Relaxed surfaces of HfY11Ge6Se6 (C2)

Miller indices refer to the conventional cell with roughly a = 8.2 Å, b = 11.6 Å, c = 13.0 Å, beta = 108.4°. A slab's termination, or an adsorbate's site, needn't be the most stable one. Unless it was free, the lattice is the bulk crystal's, which may come from another functional.

A (010) slab (12 Ge, 2 Hf, 12 Se and 22 Y atoms), relaxed in RPBE with the first 24 atoms held:
48
Lattice="8.2591 0 0 4.0955 12.393 0 0 0 24.2983" pbc="T T F"
Ge 2.048 6.196 6.346
Se 2.129 1.977 6.39
Ge 6.1 1.968 6.363
Se 6.177 6.196 6.355
Ge 6.255 10.425 6.363
Se 10.226 10.416 6.39
Y 0 0 6.613
Y 4.103 4.117 6.565
Y 8.234 4.095 6.589
Y 4.12 8.298 6.589
Y 8.251 8.276 6.565
Hf 4.13 0 6.753
Ge 4.13 0 9.352
Y 6.204 2.063 9.365
Se 4.114 4.115 9.422
Ge 8.246 4.121 9.412
Y 2.048 6.196 9.355
Ge 4.109 8.272 9.412
Se 8.241 8.278 9.422
Y 6.15 10.33 9.365
Se 0 0 9.501
Y 2.031 2.055 9.477
Y 6.177 6.196 9.471
Y 10.323 10.338 9.477
Y 4.13 0 12.291
Ge 1.991 1.986 12.342
Se 6.248 1.991 12.335
Y 8.237 4.128 12.316
Se 2.048 6.196 12.339
Ge 6.177 6.196 12.332
Y 4.118 8.265 12.316
Se 6.106 10.401 12.335
Ge 10.364 10.407 12.342
Y 4.107 4.096 12.44
Y 8.248 8.297 12.44
Hf 0 0 12.548
Y 2.068 2.069 15.167
Y 6.175 2.073 15.181
Y 2.048 6.196 15.199
Y 6.177 6.196 15.163
Y 6.18 10.32 15.181
Y 10.287 10.324 15.167
Ge 0 0 15.273
Se 4.13 0 15.439
Ge 4.117 4.125 15.405
Se 8.246 4.12 15.432
Se 4.109 8.273 15.432
Ge 8.238 8.268 15.405

A (010) slab (12 Ge, 2 Hf, 12 Se and 22 Y atoms), relaxed in RPBE with the first 24 atoms held:
48
Lattice="8.2591 0 0 4.0955 12.393 0 0 0 24.2983" pbc="T T F"
Se 4.13 0 6.342
Ge 4.117 4.126 6.395
Se 8.246 4.121 6.352
Se 4.108 8.272 6.352
Ge 8.238 8.267 6.395
Ge 0 0 6.514
Y 2.068 2.07 6.606
Y 6.175 2.074 6.588
Y 2.048 6.196 6.584
Y 6.177 6.196 6.615
Y 6.179 10.319 6.588
Y 10.287 10.323 6.606
Hf 0 0 9.249
Ge 1.988 1.981 9.424
Se 6.251 1.984 9.425
Y 4.106 4.096 9.377
Se 2.048 6.196 9.434
Ge 6.177 6.196 9.436
Y 8.248 8.297 9.377
Se 6.103 10.409 9.425
Ge 10.366 10.412 9.424
Y 4.13 0 9.501
Y 8.237 4.126 9.486
Y 4.118 8.267 9.486
Se 0 0 12.248
Y 2.034 2.06 12.317
Y 6.177 6.196 12.335
Y 10.321 10.333 12.317
Ge 4.13 0 12.361
Y 6.203 2.073 12.44
Se 4.112 4.121 12.36
Ge 8.245 4.125 12.362
Ge 4.11 8.268 12.362
Se 8.243 8.272 12.36
Y 6.151 10.32 12.44
Y 2.048 6.196 12.48
Hf 4.13 0 14.982
Y 0 0 15.144
Y 4.103 4.115 15.222
Y 8.234 4.094 15.193
Y 4.121 8.299 15.193
Y 8.252 8.278 15.222
Se 2.131 1.973 15.384
Ge 6.097 1.964 15.421
Se 6.177 6.196 15.44
Ge 6.257 10.429 15.421
Se 10.224 10.42 15.384
Ge 2.048 6.196 15.465

A (010) slab with H added as an adsorbate (12 Ge, 1 H, 2 Hf, 12 Se and 22 Y atoms), relaxed in RPBE with the first 24 atoms held:
49
Lattice="8.2591 0 0 4.0955 12.393 0 0 0 24.2983" pbc="T T F"
Se 4.13 0 6.342
Ge 4.117 4.126 6.395
Se 8.246 4.121 6.352
Se 4.108 8.272 6.352
Ge 8.238 8.267 6.395
Ge 0 0 6.514
Y 2.068 2.07 6.606
Y 6.175 2.074 6.588
Y 2.048 6.196 6.584
Y 6.177 6.196 6.615
Y 6.179 10.319 6.588
Y 10.287 10.323 6.606
Hf 0 0 9.249
Ge 1.988 1.981 9.424
Se 6.251 1.984 9.425
Y 4.106 4.096 9.377
Se 2.048 6.196 9.434
Ge 6.177 6.196 9.436
Y 8.248 8.297 9.377
Se 6.103 10.409 9.425
Ge 10.366 10.412 9.424
Y 4.13 0 9.501
Y 8.237 4.126 9.486
Y 4.118 8.267 9.486
Se 0.009 0.007 12.238
Y 2.046 2.064 12.312
Se 4.12 4.129 12.35
Y 6.181 6.207 12.337
Se 8.247 8.28 12.348
Y 10.325 10.341 12.32
Ge 4.135 0.004 12.361
Y 6.21 2.066 12.426
Ge 8.248 4.128 12.357
Y 10.287 6.178 12.439
Ge 4.093 8.254 12.405
Y 6.147 10.331 12.432
Hf 4.159 0.029 14.973
Y 0.03 0.034 15.128
Y 4.207 4.081 15.188
Y 8.249 4.095 15.16
Y 4.197 8.389 15.219
Y 8.227 8.387 15.186
Se 2.166 2.014 15.37
Ge 6.139 1.98 15.429
Se 6.22 6.232 15.432
Ge 2.124 6.281 15.449
Ge 6.283 10.484 15.449
Se 10.254 10.457 15.377
H 9.544 5.431 16.572

A (010) slab with H added as an adsorbate (12 Ge, 1 H, 2 Hf, 12 Se and 22 Y atoms), relaxed in RPBE with the first 24 atoms held:
49
Lattice="8.2591 0 0 4.0955 12.393 0 0 0 24.2983" pbc="T T F"
Se 4.13 0 6.342
Ge 4.117 4.126 6.395
Se 8.246 4.121 6.352
Se 4.108 8.272 6.352
Ge 8.238 8.267 6.395
Ge 0 0 6.514
Y 2.068 2.07 6.606
Y 6.175 2.074 6.588
Y 2.048 6.196 6.584
Y 6.177 6.196 6.615
Y 6.179 10.319 6.588
Y 10.287 10.323 6.606
Hf 0 0 9.249
Ge 1.988 1.981 9.424
Se 6.251 1.984 9.425
Y 4.106 4.096 9.377
Se 2.048 6.196 9.434
Ge 6.177 6.196 9.436
Y 8.248 8.297 9.377
Se 6.103 10.409 9.425
Ge 10.366 10.412 9.424
Y 4.13 0 9.501
Y 8.237 4.126 9.486
Y 4.118 8.267 9.486
Se 0.007 0.003 12.24
Y 2.041 2.061 12.314
Y 6.173 6.201 12.34
Y 10.321 10.34 12.32
Ge 4.135 0.003 12.363
Y 6.208 2.066 12.431
Se 4.107 4.127 12.358
Ge 8.247 4.129 12.366
Y 10.281 6.195 12.428
Ge 4.098 8.26 12.39
Se 8.243 8.278 12.355
Y 6.153 10.327 12.436
Hf 4.155 0.02 14.977
Y 0.03 0.004 15.133
Y 4.184 4.036 15.202
Y 8.237 4.099 15.171
Y 8.253 8.302 15.205
Y 4.182 8.402 15.203
Se 2.147 1.99 15.376
Ge 6.146 1.961 15.439
Se 6.164 6.211 15.409
Se 10.239 10.435 15.378
Ge 6.298 10.455 15.444
Ge 2.168 6.237 15.458
H 9.075 6.07 16.395

A (010) slab with H added as an adsorbate (12 Ge, 1 H, 2 Hf, 12 Se and 22 Y atoms), relaxed in RPBE with the first 24 atoms held:
49
Lattice="8.2591 0 0 4.0955 12.393 0 0 0 24.2983" pbc="T T F"
Se 4.13 0 6.342
Ge 4.117 4.126 6.395
Se 8.246 4.121 6.352
Se 4.108 8.272 6.352
Ge 8.238 8.267 6.395
Ge 0 0 6.514
Y 2.068 2.07 6.606
Y 6.175 2.074 6.588
Y 2.048 6.196 6.584
Y 6.177 6.196 6.615
Y 6.179 10.319 6.588
Y 10.287 10.323 6.606
Hf 0 0 9.249
Ge 1.988 1.981 9.424
Se 6.251 1.984 9.425
Y 4.106 4.096 9.377
Se 2.048 6.196 9.434
Ge 6.177 6.196 9.436
Y 8.248 8.297 9.377
Se 6.103 10.409 9.425
Ge 10.366 10.412 9.424
Y 4.13 0 9.501
Y 8.237 4.126 9.486
Y 4.118 8.267 9.486
Se 0.006 0.009 12.232
Y 2.038 2.073 12.321
Y 6.181 6.205 12.337
Y 10.33 10.339 12.315
Ge 4.129 0.002 12.358
Y 6.177 2.05 12.413
Se 4.116 4.131 12.351
Ge 8.23 4.116 12.401
Ge 4.112 8.271 12.364
Se 8.251 8.28 12.351
Y 6.157 10.316 12.422
Y 10.299 6.204 12.468
Hf 8.213 12.378 14.972
Y 0.107 0 15.1
Y 4.091 4.235 15.194
Y 8.295 4.173 15.22
Y 4.14 8.329 15.183
Y 8.283 8.316 15.209
Se 2.175 2.019 15.382
Ge 6.178 2.057 15.414
Se 6.208 6.243 15.434
Ge 6.29 10.445 15.423
Se 10.269 10.467 15.37
Ge 2.072 6.255 15.493
H 5.212 1.07 16.397

A (010) slab with H added as an adsorbate (12 Ge, 1 H, 2 Hf, 12 Se and 22 Y atoms), relaxed in RPBE with the first 24 atoms held:
49
Lattice="8.2591 0 0 4.0955 12.393 0 0 0 24.2983" pbc="T T F"
Se 4.13 0 6.342
Ge 4.117 4.126 6.395
Se 8.246 4.121 6.352
Se 4.108 8.272 6.352
Ge 8.238 8.267 6.395
Ge 0 0 6.514
Y 2.068 2.07 6.606
Y 6.175 2.074 6.588
Y 2.048 6.196 6.584
Y 6.177 6.196 6.615
Y 6.179 10.319 6.588
Y 10.287 10.323 6.606
Hf 0 0 9.249
Ge 1.988 1.981 9.424
Se 6.251 1.984 9.425
Y 4.106 4.096 9.377
Se 2.048 6.196 9.434
Ge 6.177 6.196 9.436
Y 8.248 8.297 9.377
Se 6.103 10.409 9.425
Ge 10.366 10.412 9.424
Y 4.13 0 9.501
Y 8.237 4.126 9.486
Y 4.118 8.267 9.486
Se 0 0 12.231
Y 2.035 2.054 12.316
Y 6.177 6.196 12.333
Y 10.319 10.339 12.316
Ge 4.13 0 12.36
Y 6.204 2.059 12.424
Se 4.107 4.126 12.356
Ge 8.249 4.129 12.371
Ge 4.105 8.264 12.371
Se 8.247 8.267 12.356
Y 6.151 10.334 12.424
Y 2.048 6.196 12.517
Hf 4.13 0 14.969
Y 0 0 15.122
Y 4.167 4.039 15.191
Y 8.183 4.033 15.163
Y 4.172 8.36 15.163
Y 8.188 8.354 15.191
Ge 6.102 1.943 15.437
Se 2.131 1.975 15.378
Ge 2.048 6.196 15.444
Se 6.177 6.196 15.443
Se 10.223 10.418 15.378
Ge 6.252 10.45 15.437
H 2.048 6.196 17.034

A (10-2) slab (18 Ge, 3 Hf, 18 Se and 33 Y atoms), relaxed in RPBE:
72
Lattice="11.7946 0 0 0 17.4992 0 0 0 21.3529" pbc="T T F"
Se 0.021 2.88 7.567
Ge 5.905 2.894 7.633
Se 2.926 5.828 7.582
Ge 8.844 5.83 7.647
Se 0.018 8.78 7.598
Se 2.936 11.696 7.616
Se 11.751 14.588 7.644
Ge 5.909 8.767 7.673
Ge 8.83 11.822 7.718
Ge 6.008 14.588 7.719
Ge 8.833 17.351 7.693
Y 5.935 0 7.848
Y 8.811 2.873 7.788
Y 5.941 5.833 7.782
Y 8.813 8.793 7.808
Y 5.933 11.668 7.85
Se 2.923 17.481 7.762
Y 3.016 2.899 7.872
Y 11.714 5.826 7.858
Y 3.024 8.76 7.886
Y 11.71 11.726 7.912
Y 3.056 14.592 7.919
Y 11.704 17.447 7.889
Hf 8.709 14.581 8.037
Y 5.818 2.894 10.617
Se 5.881 5.819 10.643
Y 8.907 5.827 10.627
Ge 0.062 0 10.676
Hf 2.774 0 10.676
Se 5.785 0 10.676
Y 8.925 0 10.676
Ge 2.93 2.801 10.662
Y 0.052 2.919 10.658
Se 8.838 2.902 10.659
Ge 0.009 5.822 10.651
Y 2.886 5.792 10.654
Y 0.065 8.75 10.676
Ge 2.938 8.75 10.676
Y 5.829 8.75 10.676
Se 8.856 8.75 10.676
Ge 0.009 11.677 10.702
Y 2.886 11.707 10.699
Se 5.881 11.681 10.71
Y 8.907 11.672 10.726
Y 0.052 14.581 10.695
Y 5.818 14.605 10.736
Se 8.838 14.597 10.694
Ge 2.93 14.698 10.691
Hf 8.709 2.919 13.316
Y 3.056 2.907 13.434
Y 11.71 5.773 13.44
Y 5.935 0 13.504
Y 11.704 0.052 13.464
Y 5.933 5.831 13.503
Y 3.024 8.739 13.467
Y 8.813 8.707 13.545
Y 11.714 11.673 13.495
Y 3.016 14.6 13.481
Se 2.923 0.018 13.591
Ge 6.008 2.911 13.634
Ge 8.83 5.677 13.635
Y 5.941 11.666 13.571
Y 8.811 14.626 13.565
Ge 8.833 0.148 13.659
Se 11.751 2.911 13.709
Se 2.936 5.804 13.737
Ge 5.909 8.732 13.68
Ge 8.844 11.669 13.706
Ge 5.905 14.605 13.72
Se 0.018 8.719 13.755
Se 2.926 11.671 13.771
Se 0.021 14.619 13.786

A (10-2) slab with H added as an adsorbate (18 Ge, 1 H, 3 Hf, 18 Se and 33 Y atoms), relaxed in RPBE with the first 47 atoms held:
73
Lattice="11.7946 0 0 0 17.4992 0 0 0 21.3529" pbc="T T F"
Se 0.021 2.88 6.317
Se 2.926 5.828 6.332
Se 0.018 8.78 6.348
Ge 5.905 2.894 6.383
Ge 8.844 5.83 6.397
Ge 5.909 8.767 6.423
Se 2.936 11.696 6.366
Se 11.751 14.588 6.394
Ge 8.833 17.351 6.443
Y 8.811 2.873 6.538
Y 5.941 5.833 6.532
Ge 8.83 11.822 6.468
Ge 6.008 14.588 6.469
Se 2.923 17.481 6.512
Y 5.935 0 6.598
Y 3.016 2.899 6.622
Y 11.714 5.826 6.608
Y 3.024 8.76 6.636
Y 8.813 8.793 6.558
Y 5.933 11.668 6.6
Y 11.704 17.447 6.639
Y 11.71 11.726 6.662
Y 3.056 14.592 6.669
Hf 8.709 14.581 6.787
Ge 0.062 0 9.426
Hf 2.774 0 9.426
Se 5.785 0 9.426
Y 8.925 0 9.426
Ge 2.93 2.801 9.412
Y 0.052 2.919 9.408
Y 5.818 2.894 9.367
Ge 0.009 5.822 9.401
Y 2.886 5.792 9.404
Se 5.881 5.819 9.393
Y 8.907 5.827 9.377
Y 0.065 8.75 9.426
Ge 2.938 8.75 9.426
Y 5.829 8.75 9.426
Se 8.856 8.75 9.426
Y 2.886 11.707 9.449
Y 0.052 14.581 9.445
Se 8.838 14.597 9.444
Ge 2.93 14.698 9.441
Ge 0.009 11.677 9.452
Se 5.881 11.681 9.46
Y 8.907 11.672 9.476
Y 5.818 14.605 9.486
Se 8.839 2.903 9.408
Hf 8.712 2.935 12.063
Y 11.704 0.052 12.214
Y 3.061 2.907 12.185
Y 11.709 5.776 12.19
Y 3.026 8.735 12.216
Y 0.023 11.661 12.244
Y 3.021 14.602 12.229
Se 2.922 0.016 12.341
Y 5.933 0.004 12.254
Y 5.94 5.822 12.251
Y 8.808 8.693 12.282
Y 5.965 11.662 12.307
Y 8.799 14.714 12.309
Ge 8.831 0.171 12.423
Ge 6.009 2.91 12.388
Ge 8.833 5.694 12.398
Ge 5.906 8.725 12.431
Se 11.743 2.914 12.462
Se 2.938 5.804 12.492
Se 0.027 8.723 12.513
Se 2.965 11.669 12.536
Ge 8.944 11.74 12.476
Se 0.026 14.612 12.54
Ge 5.91 14.605 12.484
H 7.874 10.722 13.3
